Relaxed structures: Sc3Ca on amorphous Al2O3

The learned potential PET-MAD made the oxide and the electrode by melting and quenching. DFT then relaxed the atoms toward forces of 0.1 eV/Å.

A periodic stack of oxide and electrode (Al58Ca10O87Sc31), relaxed in r2SCAN:
186
Lattice="10.5 0 0 0 10.5 0 0 0 26.4697" pbc="T T T"
O 8.366 2.586 0.006
Al 2.834 9.154 0.021
O 8.701 5.665 0.112
O 0.486 6.572 0.249
Al 1.325 2.901 0.378
O 3.08 2.466 0.54
O 8.494 8.27 0.453
Al 8.209 10.166 0.465
O 6.108 6.649 0.589
Al 4.382 1.285 0.725
O 4.07 10.103 0.669
O 10.345 3.768 1.091
O 1.449 9.271 1.095
O 0.78 1.339 1.257
Al 4.774 5.636 1.254
Al 10.094 5.475 1.47
O 3.125 6.177 1.54
Al 7.111 7.821 1.469
O 6.836 9.54 1.68
O 8.832 0.764 1.763
Al 8.867 2.599 1.763
O 5.301 1.387 2.235
O 7.399 3.393 2.527
Al 10.444 0.836 2.738
O 5.388 4.947 2.733
O 8.906 5.518 2.839
O 0.732 5.989 2.823
Al 1.516 9.358 2.827
Al 6.169 10.491 2.957
Al 2.393 6.303 3.146
O 7.011 7.08 3.077
Al 7.212 5.125 3.154
Al 6.013 2.577 3.342
O 9.882 2.357 3.437
O 10.293 9.614 3.371
O 1.804 0.484 3.502
O 2.329 8.042 3.724
O 6.858 1.166 4.121
Al 10.031 5.982 4.129
O 5.617 9.341 4.211
O 2.939 5.101 4.27
O 4.808 3.107 4.546
Al 4.787 4.928 4.549
Al 6.32 7.71 4.552
O 4.906 6.748 4.818
O 6.814 4.759 4.88
Al 10.08 2.942 5.104
O 10.105 7.457 5.079
Al 10.033 9.215 5.091
Al 1.954 0.777 5.221
O 10.169 4.707 5.3
Al 2.289 8.286 5.511
O 3.727 0.799 5.632
Al 7.491 1.059 5.769
O 1.208 9.65 5.803
Al 4.906 9.974 5.752
O 8.688 10.128 5.776
O 0.86 1.967 5.869
O 8.537 2.576 5.938
Al 2.452 4.832 6.071
O 7.202 7.654 6.097
Al 4.39 2.45 6.242
Al 7.209 3.752 6.298
O 2.307 6.733 6.317
O 3.863 8.671 6.251
O 4.28 5.017 6.418
Al 4.199 6.872 6.481
O 6.206 2.293 6.608
O 6.378 10.314 6.681
Al 7.876 9.074 7.128
Ca 10.347 6.407 7.153
O 6.875 4.737 7.738
Al 7.036 6.627 7.723
O 9.586 8.579 7.819
O 5.193 6.808 7.93
Ca 1.441 2.835 8.126
Sc 4.745 4.655 8.528
Ca 6.261 0.972 8.791
Ca 0.747 9.695 8.901
Sc 8.572 7.982 9.615
Sc 7.966 4.767 9.721
Sc 5.328 7.821 9.719
Sc 1.308 6.143 10.392
Ca 3.862 1.642 11.277
Sc 8.891 1.414 11.468
Sc 4.061 5.349 11.639
Sc 0.974 3.391 11.796
Sc 3.022 8.475 11.897
Sc 6.833 6.636 12.123
Sc 10.027 8.379 12.255
Sc 6.557 3.385 12.439
Sc 1.089 0.339 12.451
Sc 9.335 5.46 12.452
Sc 6.494 9.835 12.629
Sc 1.773 5.992 13.372
Sc 8.924 3.17 14.313
Sc 4.708 7.469 14.284
Sc 3.686 0.143 14.532
Sc 9.435 0.217 14.746
Sc 8.249 7.858 14.734
Sc 1.174 2.476 14.836
Sc 1.208 8.71 14.807
Ca 4.017 3.867 15.017
Sc 6.88 5.224 15.241
Sc 6.639 1.516 15.389
Sc 10.282 5.72 15.534
Sc 1.55 0.445 17.102
Sc 9.45 2.222 17.272
Ca 2.765 7.493 17.494
Ca 6.196 8.894 17.473
Sc 9.738 8.543 17.593
Sc 1.298 4.182 17.686
Al 5.351 5.649 17.746
Sc 8.48 5.394 17.992
O 4.79 7.254 18.507
Ca 4.758 2.295 18.926
O 4.537 4.534 18.984
O 1.966 5.782 19.001
O 9.397 7.118 19.161
Al 7.855 1.279 19.451
O 6.903 8.308 19.524
Al 0.489 6.519 19.789
Al 9.841 3.466 19.933
O 7.522 5.418 19.923
Al 3.358 5.258 20.021
O 6.613 2.394 20.181
Al 5.23 7.942 20.221
Al 7.905 7.138 20.347
Ca 0.172 10.452 20.639
O 0.054 5.015 20.744
O 4.485 9.48 20.651
Al 7.119 3.961 20.81
O 3.873 6.721 20.88
O 8.509 0.603 21.003
O 1.104 7.605 21.112
O 4.229 2.013 21.364
O 2.678 4.327 21.393
O 8.692 3.329 21.455
O 6.366 7.207 21.719
Al 4.118 0.213 21.762
O 8.893 7.372 21.829
O 5.886 4.243 22.102
Al 1.055 4.681 22.149
Al 2.649 7.054 22.147
O 2.388 0.634 22.331
Al 8.301 1.799 22.277
Al 2.794 2.644 22.293
Al 5.567 5.905 22.643
O 1.109 3.025 22.738
Al 10.464 7.488 22.674
Al 5.352 2.464 22.811
O 0.207 9.33 23.045
O 1.233 6.194 23.057
O 2.904 8.547 23.104
O 5.167 0.504 23.156
Al 7.711 7.599 23.176
O 9.538 1.229 23.433
O 4.023 6.312 23.375
O 7.005 2.126 23.476
O 7.716 9.375 23.534
Al 1.862 9.899 23.466
O 3.858 3.021 23.758
Al 0.045 2.575 24.05
Al 9.314 10.036 24.01
O 6.668 6.411 24.054
O 9.365 7.437 24.234
Al 3.987 7.775 24.319
Al 6.206 10.09 24.28
O 9.773 4.058 24.352
O 5.288 8.733 24.758
O 7.022 4.088 25.191
O 1.977 10.055 25.196
O 0.895 1.92 25.384
Al 6.924 2.237 25.409
O 7.106 0.384 25.633
Al 3.785 3.418 25.575
Al 6.3 5.596 25.572
Al 8.731 4.138 25.687
O 9.696 10.155 25.734
O 2.983 7.521 25.756
O 5.22 2.201 25.9
O 2.131 4.396 25.919
Al 9.478 7.159 25.948
O 4.692 4.918 26.099
Al 0.745 0.319 26.293
Al 2.159 6.077 26.416

A periodic stack of oxide and electrode (Al58Ca10O87Sc31), relaxed in r2SCAN:
186
Lattice="10.5 0 0 0 10.5 0 0 0 26.5092" pbc="T T T"
O 2.288 1.635 0.275
Al 8.322 1.354 0.507
O 6.996 7.649 0.633
O 0.196 3.254 1.121
Al 2.315 7.816 1.083
O 2.294 9.625 1.081
Al 0.454 9.728 1.122
O 5.228 3.626 1.204
O 4.229 7.861 1.212
Al 6.781 4.556 1.339
Al 1.424 4.678 1.418
O 0.433 8.101 1.748
Al 2.38 0.772 1.775
O 2.282 6.298 1.982
O 8.503 1.006 2.143
O 10.387 5.338 2.237
O 0.69 0.523 2.364
Al 9.592 3.774 2.37
Al 7.246 7.367 2.406
O 6.368 5.831 2.491
Al 4.138 3.291 2.627
O 7.84 3.909 2.553
O 2.581 4.035 2.642
O 3.691 1.508 2.828
Al 10.445 6.925 2.954
Al 4.468 7.95 2.961
Al 9.757 1.029 3.345
O 6.16 8.447 3.292
O 8.729 7.353 3.38
Al 2.525 5.588 3.709
O 9.926 2.776 3.776
O 3.723 9.354 3.816
Al 6.726 4.608 4
O 5.004 3.912 4.057
O 4.01 6.634 4.108
Al 4.221 0.566 4.222
O 1.144 6.649 4.262
O 9.487 0.069 4.726
O 5.967 0.464 4.71
Al 6.349 9.23 4.873
O 7.43 3.279 5.062
O 9.246 5.303 5.074
O 6.756 6.145 5.059
Al 9.189 3.597 5.18
O 2.431 4.428 5.156
Al 8.459 6.878 5.197
Al 5.103 6.544 5.569
Al 3.376 9.07 5.61
Al 6.579 1.894 5.739
O 3.354 0.359 5.762
Al 3.993 3.87 5.871
O 5.045 8.356 5.91
O 7.657 8.714 5.866
Al 0.917 6.972 5.985
O 9.869 7.796 5.961
Al 9.294 9.498 6.04
O 4.956 2.398 6.219
O 2.089 8.242 6.345
O 10.28 2.936 6.405
Al 1.313 3.942 6.55
O 4.624 5.311 6.68
O 7.652 1.484 7.053
O 1.042 5.617 7.117
O 2.71 2.999 7.178
Al 3.792 1.387 7.294
O 9.857 10.364 7.495
Al 9.463 1.709 7.557
Ca 6.106 8.924 8.172
Ca 1.572 9.387 8.252
Sc 6.859 1.857 9.014
Ca 4.926 5.165 9.067
Sc 1.117 5.613 9.177
Sc 2.067 2.574 9.276
Sc 9.404 10.417 9.692
Sc 4.045 0.461 9.958
Sc 9.49 3.401 10.001
Sc 8.373 6.74 10.228
Sc 3.821 8.302 11.08
Sc 0.687 7.648 11.18
Sc 6.635 10.197 11.311
Sc 1.379 0.461 11.791
Sc 4.134 2.776 11.845
Sc 7.003 3.966 11.821
Sc 1.029 3.685 12.152
Sc 3.113 5.844 12.219
Sc 9.021 1.492 12.416
Sc 9.058 8.81 12.622
Sc 6.253 6.836 12.665
Sc 9.35 5.719 12.928
Sc 4.144 0.008 13.303
Sc 1.568 8.571 13.827
Sc 6.637 2.196 14.252
Sc 4.495 4.407 14.411
Sc 2.085 2.204 14.501
Sc 9.512 3.363 14.826
Ca 6.997 9.54 14.755
Sc 10.183 0.285 15.041
Sc 1.453 5.511 14.963
Sc 4.235 7.375 14.982
Sc 7.093 5.555 15.472
Sc 9.474 7.6 15.582
Ca 4.557 1.466 16.724
Sc 7.981 1.44 17.341
Ca 1.799 8.772 17.34
Ca 9.604 4.976 17.968
Ca 3.713 5.106 18.019
Ca 6.349 8.606 17.986
Ca 1.067 1.895 18.163
O 7.23 0.242 18.831
Al 3.72 10.282 19.009
O 4.607 1.425 19.146
O 1.951 10.206 19.412
O 7.924 8.334 19.552
O 10.367 3.719 19.688
O 9.874 0.91 19.926
Al 8.966 2.599 19.881
O 2.374 2.676 19.89
O 4.724 4.293 19.886
Al 8.54 9.96 19.986
Al 6.081 0.716 20.199
O 4.945 9.765 20.274
Al 4.094 2.699 20.438
O 5.587 7.093 20.562
Al 7.443 7.065 20.576
Al 0.682 10.385 20.578
Al 1.296 3.801 20.701
Al 5.534 5.339 20.956
O 7.318 5.299 20.971
O 9.984 9.15 21.033
O 2.222 5.212 21.092
O 7.547 0.185 21.304
O 5.579 1.961 21.378
Al 4.756 8.441 21.358
O 8.447 2.84 21.684
O 1.324 0.252 22.205
Al 8.323 4.547 22.243
O 8.039 7.514 22.159
O 3.693 3.124 22.28
O 0.768 3.191 22.333
O 3.303 8.651 22.38
Al 3.175 4.793 22.463
Al 9.55 8.35 22.539
Al 7.967 1.344 22.56
O 9.776 5.422 22.562
O 4.87 5.496 22.633
O 5.691 8.878 22.793
Al 0.641 1.641 23.112
Al 5.044 2.207 23.094
Al 1.856 9.317 23.108
O 9.5 1.001 23.477
Al 0.429 4.557 23.495
O 0.557 8.204 23.472
Al 7.116 8.206 23.493
O 4.221 0.766 23.764
O 6.664 1.369 23.784
O 7.421 4.465 23.814
O 2.1 5.233 23.825
Al 4.271 9.453 23.793
O 8.565 9.139 23.904
Al 5.721 5.281 24.233
O 1.597 1.862 24.538
O 5.104 3.562 24.602
O 6.735 6.911 24.641
O 2.637 9.71 24.643
O 10.083 3.744 24.884
Al 9.252 10.472 25.013
Al 6.115 0.318 25.2
Al 3.009 0.943 25.24
Al 0.39 7.839 25.249
Al 8.345 3.909 25.259
O 5.33 9.163 25.256
Al 2.734 5.691 25.43
O 4.5 6.168 25.44
O 9.592 6.762 25.423
Al 7.993 6.786 25.935
O 1.92 7.224 25.922
O 10.425 9.412 25.938
O 7.677 0.064 25.965
O 4.86 1.201 26.122
O 9.842 1.357 26.108
Al 0.771 2.597 26.059
Al 5.474 2.816 26.153
O 7.338 2.725 26.303
O 2.03 4.378 26.312
Al 5.307 7.659 26.278
O 7.7 5.127 26.45

A periodic stack of oxide and electrode (Al58Ca10O87Sc31), relaxed in r2SCAN:
186
Lattice="10.5 0 0 0 10.5 0 0 0 26.8148" pbc="T T T"
O 8.704 8.405 0.12
O 6.373 0.065 0.262
O 0.939 0.745 0.254
O 8.558 1.772 0.387
O 6.074 7.411 0.424
Al 6.979 8.886 0.595
Al 6.783 5.857 0.698
Al 9.757 7.172 0.848
Al 10.095 1.421 1.163
Al 2.396 1.408 1.336
Al 3.718 6.024 1.333
O 5.263 5.015 1.379
Al 2.253 8.743 1.495
O 8.344 6.289 1.612
Al 7.397 0.879 1.671
O 0.774 7.645 1.816
O 6.292 2.208 1.94
O 3.407 2.743 2.037
O 3.559 7.67 2.221
O 7.282 9.564 2.241
Al 5.108 3.381 2.28
O 2.492 10.331 2.312
O 0.849 2.024 2.393
O 2.491 5.205 2.392
O 9.09 0.884 2.549
Al 1.343 6.39 3.054
Al 8.486 5.856 3.276
O 10.284 5.561 3.399
Al 2.758 3.585 3.487
Al 10.28 1.307 3.738
O 4.524 4.009 3.883
O 7.715 4.442 3.911
Al 7.313 9.045 3.907
Al 2.366 0.211 4.076
O 8.191 7.392 4.133
Al 3.922 7.885 4.06
O 2.161 7.228 4.39
O 5.697 8.467 4.374
O 2.886 1.877 4.458
O 0.652 0.04 4.646
Al 10.419 4.399 4.729
O 10.123 2.657 4.843
O 1.697 4.383 4.796
O 3.404 9.507 4.819
O 7.834 10.363 4.938
O 4.572 6.517 5.258
Al 4.885 4.792 5.409
Al 7.75 4.059 5.633
O 5.722 1.869 5.67
O 10.356 7.826 5.723
Al 4.031 1.996 5.836
Al 8.824 7.024 5.774
O 9.213 5.22 5.859
Al 1.519 7.371 6.05
Al 5.716 7.722 6.004
Al 7.167 1.023 6.076
Al 0.086 9.652 6.329
O 6.32 4.685 6.394
O 8.255 2.513 6.478
O 3.75 3.746 6.459
Al 10.055 2.252 6.649
Al 2.072 4.398 6.586
O 7.395 7.682 6.642
Al 3.405 9.638 6.646
O 1.771 8.96 6.827
O 3.382 0.842 6.988
O 1.831 6.038 7.12
O 0.829 3.334 7.195
O 4.665 8.527 7.165
O 0.117 0.729 7.32
O 7.116 0.112 7.582
Al 8.125 9.095 7.684
Ca 5.538 3.869 8.472
Ca 2.07 1.852 8.581
Ca 4.971 7.653 9.281
Sc 10.193 10.152 9.315
Ca 1.498 6.258 9.488
Sc 6.978 0.219 9.612
Ca 8.492 7.475 10.332
Ca 9.036 3.506 10.389
Ca 3.561 10.095 11.317
Sc 3.314 3.932 11.435
Sc 1.013 1.533 11.875
Sc 5.731 2.083 11.9
Sc 6.008 5.625 11.998
Sc 8.756 0.562 12.222
Sc 0.568 8.676 12.306
Sc 6.539 8.972 12.572
Sc 0.645 4.521 13.03
Sc 3.233 6.613 13.29
Sc 8.935 6.514 13.406
Sc 7.942 3.549 13.472
Sc 3.189 1.928 13.81
Sc 6.61 0.941 14.634
Sc 5.079 4.11 14.679
Sc 4.175 9.397 14.697
Sc 10.15 2.049 14.843
Sc 8.728 9.159 14.817
Sc 1.298 10.201 14.887
Sc 6.49 6.905 15.084
Sc 0.816 7.261 15.413
Sc 2.155 4.219 15.773
Sc 9.396 4.768 16.076
Sc 3.78 6.905 16.277
Sc 4.045 1.572 16.614
Sc 6.273 9.346 17.154
Ca 7.584 2.446 17.352
Sc 9.657 10.299 17.384
Sc 8.679 7.293 17.583
Sc 2.482 9.559 17.64
Sc 1.092 1.891 18.103
Ca 5.185 4.874 18.682
Ca 1.282 6.245 18.82
O 9.008 1.088 18.921
Al 8.452 4.975 19.401
O 9.572 6.452 19.528
O 2.171 8.507 19.508
O 6.77 2.949 19.67
Al 8.226 9.787 19.671
O 6.874 5.801 19.929
O 9.907 9.114 19.894
O 3.453 6.077 20.038
Al 1.018 9.883 19.992
O 1.434 2.506 20.05
O 4.801 0.994 20.25
Al 3.054 1.64 20.225
Al 8.203 2.018 20.19
O 5.196 8.459 20.243
Al 3.52 7.822 20.374
O 3.978 3.44 20.528
O 9.204 3.477 20.572
Al 6.493 7.293 20.729
O 7.434 0.503 20.813
Al 5.493 2.54 20.791
Al 5.796 10.147 20.818
Al 9.444 7.616 20.9
O 7.831 8.386 20.928
Al 0.368 3.266 21.157
Al 3.122 4.835 21.294
O 1.218 4.848 21.452
O 1.099 10.03 21.783
O 8.881 6.088 22.043
O 0.405 7.523 22.031
O 3.051 1.346 22.133
O 3.203 7.917 22.106
O 5.808 2.3 22.505
Al 0.105 5.863 22.5
O 6.092 6.984 22.468
O 5.329 10.035 22.497
O 0.428 2.417 22.699
O 3.839 5.27 22.804
Al 1.555 0.827 22.936
Al 1.653 8.533 22.869
Al 4.362 6.89 23.039
Al 4.528 1.107 23.139
Al 7.511 6.123 23.206
O 6.85 4.653 23.793
Al 5.771 3.341 23.969
O 2.135 9.838 24.01
O 0.167 5.08 24.061
Al 5.663 9.312 24.093
O 4.118 2.702 24.245
Al 0.416 3.171 24.363
O 1.882 7.148 24.379
O 4.544 7.919 24.504
O 8.508 6.744 24.596
O 4.86 0.255 24.73
O 1.433 1.561 24.697
O 7.23 9.119 24.705
O 10.241 9.411 24.969
Al 8.774 8.517 25.123
O 9.357 3.39 25.191
Al 2.833 2.511 25.371
Al 9.169 5.247 25.375
O 6.36 2.475 25.503
O 1.783 3.924 25.472
Al 1.471 5.717 25.455
Al 3.077 7.84 25.497
Al 1.188 10.219 25.531
Al 7.913 2.998 26.143
Al 5.309 1.13 26.17
O 10.431 6.034 26.45
O 7.727 4.752 26.483
O 2.95 6.346 26.552
O 2.352 9.056 26.57
O 3.565 1.547 26.678

A periodic stack of oxide and electrode (Al58Ca10O87Sc31), relaxed in r2SCAN:
186
Lattice="10.5 0 0 0 10.5 0 0 0 27.004" pbc="T T T"
O 7.736 10.408 0.132
O 4.799 2.973 0.336
Al 4.357 4.748 0.302
Al 7.167 6.572 0.439
O 5.348 6.151 0.575
O 2.697 4.719 0.917
O 3.062 8.131 0.992
O 3.842 0.467 1.051
O 0.44 5.981 1.202
Al 0.095 1.761 1.312
Al 6.325 2.744 1.286
O 6.542 8.16 1.347
Al 2.271 9.88 1.262
Al 1.558 7.325 1.585
Al 4.795 7.686 1.581
Al 7.937 0.297 1.812
O 0.832 3.196 1.905
O 1.461 0.822 1.969
O 8.163 6.472 1.972
O 6.357 1.137 2.143
O 0.913 8.841 2.223
O 9.175 1.491 2.337
O 6.151 4.049 2.368
Al 1.485 4.789 2.391
Al 4.755 0.451 2.572
O 8.692 9.441 2.584
Al 7.706 8.027 2.725
O 4.649 9.189 2.74
O 2.15 6.433 2.954
Al 2.016 2.153 3.107
O 4.832 6.544 3.216
Al 9.083 5.806 3.317
O 2.631 3.803 3.548
O 3.655 1.379 3.635
Al 5.979 5.137 3.679
Al 10.266 8.937 3.685
O 0.045 4.983 3.813
O 9.235 7.462 4.028
Al 9.524 1.469 4.102
Al 3.313 6.676 4.201
O 7.609 5.515 4.328
O 6.795 8.109 4.292
Al 5.226 8.823 4.348
O 0.754 1.905 4.396
O 5.509 0.02 4.778
O 9.742 10.31 4.762
O 8.045 1.92 4.873
Al 3.398 4.089 5.122
O 3.771 8.16 5.108
O 0.982 8.423 5.066
O 5.066 4.688 5.171
Al 4.121 1.181 5.432
Al 0.768 5.057 5.433
O 2.512 5.616 5.407
Al 7.807 7.043 5.384
Al 6.805 0.967 5.622
Al 2.446 9.038 5.894
O 2.696 0.24 6.01
O 3.142 2.619 6.033
Al 1.38 1.996 6.089
O 0.903 3.668 6.433
O 5.499 1.754 6.53
Al 9.468 10.451 6.514
O 0.024 6.088 6.689
Al 0.372 7.79 6.654
O 7.758 0.161 6.867
Al 5.688 5.174 7.008
O 0.128 1.168 7.11
O 1.963 8.251 7.419
O 9.828 8.976 7.39
Sc 8.64 5.46 7.746
Ca 7.365 2.338 8.124
Ca 7.491 8.727 8.132
Ca 4.039 2.447 8.366
O 9.373 3.625 8.446
Ca 1.179 4.776 8.493
Al 10.356 2.056 8.835
Ca 3.632 7.516 8.943
Ca 0.927 9.691 9.008
Sc 6.223 5.576 9.691
Sc 9.125 4.054 10.591
Sc 9.005 7.159 10.897
Sc 8.883 0.426 11.024
Sc 4.078 0.153 11.25
Sc 1.308 2.103 11.398
Sc 6.26 2.639 11.477
Sc 3.745 4.493 11.49
Sc 6.513 8.584 11.493
Sc 1.07 5.959 11.875
Sc 1.372 9.296 12.215
Sc 3.932 7.472 12.425
Sc 6.688 5.573 12.555
Sc 9.126 2.393 13.247
Sc 6.575 0.438 13.384
Sc 3.79 2.27 13.542
Sc 9.171 9.001 13.61
Sc 9.329 5.734 14.104
Sc 1.493 4.056 14.243
Sc 3.821 9.82 14.374
Sc 1.583 7.423 14.719
Sc 6.477 7.978 14.702
Sc 0.863 0.595 14.779
Sc 6.591 3.351 14.801
Sc 4.289 5.502 14.776
Sc 7.998 0.355 15.998
Sc 9.609 3.102 16.037
Ca 3.292 2.588 16.835
Sc 9.972 8.482 16.895
Sc 0.574 5.506 17.249
Ca 7.648 5.997 17.304
Ca 2.909 9.253 17.843
Sc 10.471 0.911 17.932
O 9.862 6.816 18.239
Al 8.954 3.586 18.679
O 7.663 4.758 19.158
Ca 7.524 9.915 19.403
O 2.359 0.177 19.804
O 9.955 0.373 19.932
Al 9.945 6.955 20.037
O 8.675 8.219 20.327
Al 0.832 9.795 20.289
O 7.346 1.528 20.431
O 9.698 3.134 20.432
O 0.934 8.033 20.386
O 0.878 5.607 20.547
O 4.43 2.498 20.743
Al 9.033 1.568 20.835
Al 7.288 5.299 20.764
Al 2.968 1.431 20.859
O 6.265 6.822 21.094
Al 0.53 4.006 21.201
Al 6.155 2.45 21.296
O 2.042 2.98 21.276
O 8.93 5.876 21.277
Al 1.826 6.841 21.494
O 6.408 4.112 21.641
O 3.408 5.578 21.642
Al 3.601 3.841 21.671
Al 7.596 7.957 21.689
O 3.335 8.016 21.792
Al 4.707 6.792 21.996
O 6.894 9.518 21.962
O 1.114 10.091 22.084
O 3.498 0.619 22.429
O 9.023 0.892 22.502
Al 2.764 9.498 22.58
O 6.096 1.546 22.886
O 0.05 4.335 22.878
Al 7.356 0.282 23.043
Al 9.556 5.999 22.998
O 0.653 7.088 23.016
Al 0.051 0.415 23.235
O 8.158 7.321 23.225
O 4.154 3.399 23.346
Al 4.471 1.617 23.568
O 5.342 6.325 23.604
O 0.693 1.817 24.152
O 2.616 8.879 24.239
Al 10.279 3.394 24.341
O 8.636 5.222 24.347
Al 4.795 4.779 24.361
Al 7.16 6.386 24.419
Al 0.852 8.188 24.506
O 0.174 9.875 24.628
O 7.521 0.026 24.781
O 8.748 2.668 24.879
O 4.092 0.928 25.147
O 6.319 4.729 25.229
O 3.572 4.715 25.631
Al 3.58 9.639 25.55
Al 0.972 0.827 25.693
Al 7.874 4.022 25.699
O 0.455 4.369 25.758
O 0.318 7.236 25.826
O 7.284 7.501 25.856
Al 8.31 1.254 26.015
O 5.12 9.108 26.005
Al 6.846 9.267 26.033
O 2.129 2.267 26.398
Al 2.061 4.037 26.392
O 2.079 10.124 26.47
Al 10.153 5.829 26.591
O 10.072 1.229 26.722
Al 3.749 1.661 26.767
O 8.447 5.295 26.847
O 7.476 2.636 26.95

A periodic stack of oxide and electrode (Al58Ca10O87Sc31), relaxed in r2SCAN:
186
Lattice="10.5 0 0 0 10.5 0 0 0 25.6681" pbc="T T T"
O 10.266 9.864 0.139
O 7.732 8.146 0.265
Al 10.145 3.053 0.576
O 2.028 5.51 0.589
O 7.205 5.332 0.775
Al 0.431 6.068 0.828
O 4.494 1.294 1.133
O 4.299 4.251 1.202
O 1.385 2.748 1.251
O 3.103 9.117 1.318
O 9.341 1.638 1.423
O 10.102 4.654 1.608
O 6.758 2.942 1.669
O 6.73 10.456 1.74
Al 10.286 0.131 1.759
Al 4.907 10.066 1.763
Al 7.414 8.759 1.917
Al 7.646 1.445 2.048
Al 5.006 2.797 2.003
Al 2.928 5.066 2
O 5.654 8.319 2.049
O 0.493 7.457 2.053
Al 7.413 5.493 2.517
Al 2.143 8.089 2.477
O 1.291 0.549 2.603
O 9.021 9.633 2.618
O 3.268 6.709 2.69
O 8.11 7.144 2.688
Al 1.531 2.355 3.039
Al 4.917 7.179 3.136
O 2.297 4.083 3.38
Al 9.989 4.427 3.391
O 5.863 5.695 3.35
Al 9.689 7.477 3.396
O 4.335 10.34 3.401
O 8.229 4.269 3.554
O 4.9 3.023 3.699
O 7.895 1.448 3.825
O 0.032 2.838 3.911
Al 2.62 0.011 3.97
O 1.75 8.913 4.049
O 10.254 5.968 4.18
Al 8.554 10.227 4.367
Al 5.343 4.442 4.545
O 2.245 1.648 4.592
O 4.79 8.001 4.686
Al 7.829 2.975 4.801
O 9.376 8.447 4.84
Al 5.191 9.759 4.909
O 6.963 9.683 4.972
O 10.128 0.197 5.149
Al 2.588 4.247 5.205
O 3.978 5.395 5.208
Al 10.454 1.905 5.513
Al 0.493 9 5.524
O 6.617 4.009 5.681
O 3.607 10.351 5.677
O 1.058 4.555 6.007
Al 0.007 6.053 6.047
Al 4.486 6.894 6.021
O 8.924 2.564 6.092
Al 2.851 1.514 6.424
O 3.324 3.228 6.476
O 8.767 5.853 6.696
O 6.042 6.584 6.742
Ca 7.789 8.161 6.714
O 1.047 1.823 6.916
O 1.471 9.454 6.942
Al 7.106 5.165 7.14
O 3.425 7.631 7.165
Al 3.425 9.541 7.365
Sc 1.289 3.705 8.023
Sc 1.498 7.579 8.052
Ca 8.263 2.116 8.279
Ca 4.626 3.394 8.357
Sc 1.117 0.308 8.541
Sc 9.4 5.718 8.768
Ca 4.96 7.378 9.024
Sc 4.509 0.288 9.569
Sc 9.743 8.158 10.445
Sc 6.998 5.044 10.493
Sc 1.511 5.803 10.806
Sc 9.903 3.519 10.893
Sc 2.041 1.841 11.025
Sc 2.083 9.085 11.104
Sc 9.691 0.576 11.309
Sc 6.687 1.964 11.631
Sc 4.121 3.834 11.734
Sc 6.915 9.023 11.735
Sc 4.325 7.047 12.442
Sc 4.239 0.184 12.514
Sc 9.1 5.99 12.714
Sc 1.559 3.814 13.422
Sc 9.417 9.213 13.546
Sc 6.352 4.456 13.596
Sc 9.049 2.568 13.699
Sc 1.419 7.257 13.753
Sc 1.416 0.707 14.184
Sc 6.759 0.115 14.514
Sc 6.831 7.423 14.507
Sc 4.377 2.271 14.658
Sc 3.837 8.979 14.966
Sc 3.578 5.459 15.066
Sc 10.331 5.023 15.623
Sc 2.082 3.175 16.736
Ca 7.346 4.658 16.796
Ca 9.363 1.596 16.894
Ca 9.681 8.114 16.866
Al 1.793 6.2 17.374
Ca 4.966 6.948 17.636
Ca 2.486 10.384 18.184
Ca 4.996 2.932 18.34
Al 10.185 4.525 18.377
O 2.822 2.32 18.544
O 6.08 4.909 18.615
O 8.576 1.7 18.995
O 3.945 8.53 19.115
O 9.406 8.057 19.204
O 1.588 6.981 19.252
O 6.86 9.74 19.338
O 0.272 3.16 19.51
O 6.237 7.427 19.846
Al 7.828 8.317 19.819
Al 7.359 0.838 19.882
Al 1.917 2.542 20.04
Al 5.33 9.098 19.982
O 0.881 0.839 20.05
O 5.869 1.714 20.119
O 9.936 5.398 20.066
Al 5.787 5.695 20.106
Al 0.034 7.042 20.114
Al 9.804 1.67 20.307
O 4.051 5.87 20.277
Al 2.974 7.458 20.252
O 2.168 9.015 20.959
O 8.642 0.353 21.089
O 2.958 1.488 21.226
O 1.952 4.069 21.166
Al 0.144 4.266 21.254
Al 1.795 0.156 21.375
O 4.891 10.05 21.381
Al 4.714 1.676 21.474
O 7.919 8.24 21.58
O 4.742 3.569 21.715
Al 3.384 4.938 21.744
O 6.517 5.514 21.719
O 10.1 2.636 21.805
O 0.206 7.26 21.93
O 2.841 6.939 22.03
Al 6.829 7.134 22.426
Al 1.608 8.266 22.524
Al 8.609 9.748 22.522
Al 6.225 3.981 22.648
O 7.619 2.887 22.772
O 0.983 10.133 22.85
O 9.937 4.869 22.879
O 5.331 7.938 22.948
O 5.332 1.328 23.118
Al 5.35 9.802 23.082
Al 9.62 6.611 23.337
O 7.059 10.063 23.313
Al 9.408 3.133 23.397
O 3.605 5.233 23.518
Al 7.32 1.309 23.623
O 9.435 8.589 23.576
O 9.116 0.868 23.682
Al 3.903 7.013 23.664
O 7.757 6.541 23.799
O 2.588 8.24 24.124
Al 0.263 0.471 24.304
O 5.967 4.199 24.406
O 0.463 2.413 24.598
O 4.551 10.108 24.739
O 3.643 2.807 24.814
Al 4.891 1.451 24.944
Al 4.323 4.627 25.032
O 1.975 0.496 25.105
O 8.823 3.516 25.118
O 4.983 6.523 25.137
O 10.149 6.81 25.125
O 6.66 1.81 25.176
Al 6.78 6.654 25.326
Al 9.354 8.434 25.278
Al 2.941 9.542 25.275
Al 2.1 2.231 25.383
Al 7.136 3.592 25.651
